Relaxed surfaces of TiTa5C6 (C2/m)

Miller indices refer to the conventional cell with roughly a = 5.5 Å, b = 9.5 Å, c = 5.5 Å, beta = 109.6°. A slab's termination, or an adsorbate's site, needn't be the most stable one. Unless it was free, the lattice is the bulk crystal's, which may come from another functional.

A (10-1) slab with O added as an adsorbate (24 C, 1 O, 20 Ta and 4 Ti atoms), relaxed in r2SCAN with the first 24 atoms held:
49
Lattice="6.2826 0 0 0 9.4243 0 0 0 21.5978" pbc="T T F"
C 3.145 0 6.155
C 6.28 0 6.166
C 0.001 3.145 6.184
C 3.14 3.144 6.185
C 0.001 6.279 6.184
C 3.14 6.28 6.185
Ti 1.57 4.712 6.339
Ta 4.711 4.712 6.348
Ta 1.566 1.579 6.354
Ta 4.717 1.564 6.354
Ta 1.566 7.846 6.354
Ta 4.717 7.86 6.354
C 1.559 1.56 8.391
C 4.722 1.562 8.39
C 1.567 4.712 8.381
C 4.714 4.712 8.411
C 1.559 7.864 8.391
C 4.722 7.863 8.39
Ti 0.007 0 8.52
Ta 3.135 0 8.492
Ta 0.013 3.16 8.504
Ta 3.128 3.17 8.511
Ta 0.013 6.265 8.504
Ta 3.128 6.254 8.511
Ta 1.542 1.508 10.616
Ta 4.738 1.514 10.622
Ta 1.57 4.712 10.604
Ti 4.708 4.712 10.58
Ta 1.542 7.916 10.616
Ta 4.737 7.91 10.623
C 3.14 0 10.729
C 6.279 0 10.693
C 3.149 3.15 10.713
C 6.271 3.151 10.72
C 3.149 6.274 10.713
C 6.271 6.273 10.72
Ta 3.144 3.135 12.751
Ta 6.274 3.146 12.76
Ta 3.144 6.288 12.751
Ta 6.274 6.277 12.76
Ti 3.14 9.423 12.787
C 1.58 1.581 12.904
C 4.697 1.579 12.904
C 1.566 4.711 12.927
C 4.711 4.711 12.921
C 1.58 7.842 12.904
C 4.697 7.844 12.904
Ta 0 -0.001 13.365
O 0.002 0 15.094

A (10-1) slab (24 C, 20 Ta and 4 Ti atoms), relaxed in r2SCAN with the first 24 atoms held:
48
Lattice="6.2826 0 0 0 9.4243 0 0 0 21.5978" pbc="T T F"
C 3.145 0 6.155
C 6.28 0 6.166
C 0.001 3.145 6.184
C 3.14 3.144 6.185
C 0.001 6.279 6.184
C 3.14 6.28 6.185
Ti 1.57 4.712 6.339
Ta 4.711 4.712 6.348
Ta 1.566 1.579 6.354
Ta 4.717 1.564 6.354
Ta 1.566 7.846 6.354
Ta 4.717 7.86 6.354
C 1.559 1.56 8.391
C 4.722 1.562 8.39
C 1.567 4.712 8.381
C 4.714 4.712 8.411
C 1.559 7.864 8.391
C 4.722 7.863 8.39
Ti 0.007 0 8.52
Ta 3.135 0 8.492
Ta 0.013 3.16 8.504
Ta 3.128 3.17 8.511
Ta 0.013 6.265 8.504
Ta 3.128 6.254 8.511
Ta 1.58 1.54 10.59
Ta 4.704 1.551 10.598
Ta 1.574 4.712 10.61
Ti 4.709 4.712 10.58
Ta 1.579 7.883 10.59
Ta 4.704 7.873 10.598
C -0.001 0 10.691
C 3.143 0 10.719
C 3.152 3.151 10.708
C 6.273 3.151 10.711
C 3.152 6.272 10.708
C 6.273 6.272 10.711
Ta 3.147 3.132 12.748
Ta 6.277 3.148 12.749
Ta 3.147 6.291 12.748
Ta 6.278 6.275 12.749
Ta 0.001 -0.001 12.756
Ti 3.143 9.423 12.765
C 1.573 1.568 12.917
C 4.711 1.566 12.917
C 1.568 4.711 12.949
C 4.715 4.711 12.938
C 1.573 7.855 12.917
C 4.711 7.857 12.917

A (10-1) slab (24 C, 20 Ta and 4 Ti atoms), relaxed in HSE06+D4 with the first 24 atoms held:
48
Lattice="6.2826 0 0 0 9.4243 0 0 0 21.5978" pbc="T T F"
C 3.145 0 6.155
C 6.28 0 6.166
C 0.001 3.145 6.184
C 3.14 3.144 6.185
C 0.001 6.279 6.184
C 3.14 6.28 6.185
Ti 1.57 4.712 6.339
Ta 4.711 4.712 6.348
Ta 1.566 1.579 6.354
Ta 4.717 1.564 6.354
Ta 1.566 7.846 6.354
Ta 4.717 7.86 6.354
C 1.559 1.56 8.391
C 4.722 1.562 8.39
C 1.567 4.712 8.381
C 4.714 4.712 8.411
C 1.559 7.864 8.391
C 4.722 7.863 8.39
Ti 0.007 0 8.52
Ta 3.135 0 8.492
Ta 0.013 3.16 8.504
Ta 3.128 3.17 8.511
Ta 0.013 6.265 8.504
Ta 3.128 6.254 8.511
Ta 1.578 1.538 10.571
Ta 4.703 1.546 10.58
Ta 1.574 4.712 10.591
Ti 4.706 4.712 10.557
Ta 1.578 7.886 10.571
Ta 4.703 7.878 10.58
C 3.142 0 10.699
C 6.281 0 10.653
C 3.153 3.154 10.683
C 6.269 3.154 10.686
C 3.153 6.271 10.683
C 6.269 6.271 10.686
Ta 0.001 0 12.716
Ti 3.141 0 12.724
Ta 3.144 3.133 12.712
Ta 6.277 3.15 12.714
Ta 3.144 6.292 12.712
Ta 6.277 6.274 12.714
C 1.574 1.565 12.884
C 4.707 1.564 12.885
C 1.565 4.712 12.922
C 4.715 4.712 12.895
C 1.574 7.859 12.884
C 4.707 7.86 12.885

A (10-1) slab with O added as an adsorbate (24 C, 1 O, 20 Ta and 4 Ti atoms), relaxed in HSE06+D4 with the first 24 atoms held:
49
Lattice="6.2826 0 0 0 9.4243 0 0 0 21.5978" pbc="T T F"
C 3.145 0 6.155
C 6.28 0 6.166
C 0.001 3.145 6.184
C 3.14 3.144 6.185
C 0.001 6.279 6.184
C 3.14 6.28 6.185
Ti 1.57 4.712 6.339
Ta 4.711 4.712 6.348
Ta 1.566 1.579 6.354
Ta 4.717 1.564 6.354
Ta 1.566 7.846 6.354
Ta 4.717 7.86 6.354
C 1.559 1.56 8.391
C 4.722 1.562 8.39
C 1.567 4.712 8.381
C 4.714 4.712 8.411
C 1.559 7.864 8.391
C 4.722 7.863 8.39
Ti 0.007 0 8.52
Ta 3.135 0 8.492
Ta 0.013 3.16 8.504
Ta 3.128 3.17 8.511
Ta 0.013 6.265 8.504
Ta 3.128 6.254 8.511
Ta 1.543 1.506 10.597
Ta 4.738 1.51 10.603
Ta 1.57 4.712 10.584
Ti 4.708 4.712 10.556
Ta 1.543 7.918 10.597
Ta 4.738 7.914 10.603
C 3.14 0 10.707
C 6.28 0 10.671
C 3.152 3.153 10.688
C 6.268 3.153 10.694
C 3.152 6.271 10.688
C 6.268 6.27 10.694
Ta 3.144 3.137 12.716
Ta 6.274 3.149 12.724
Ta 3.144 6.285 12.716
Ta 6.274 6.273 12.723
Ti 3.14 9.423 12.746
C 1.586 1.58 12.863
C 4.692 1.579 12.864
C 1.565 4.711 12.895
C 4.712 4.711 12.874
C 1.586 7.843 12.863
C 4.692 7.844 12.864
Ta 0.001 -0.001 13.302
O 0.004 0 15.025
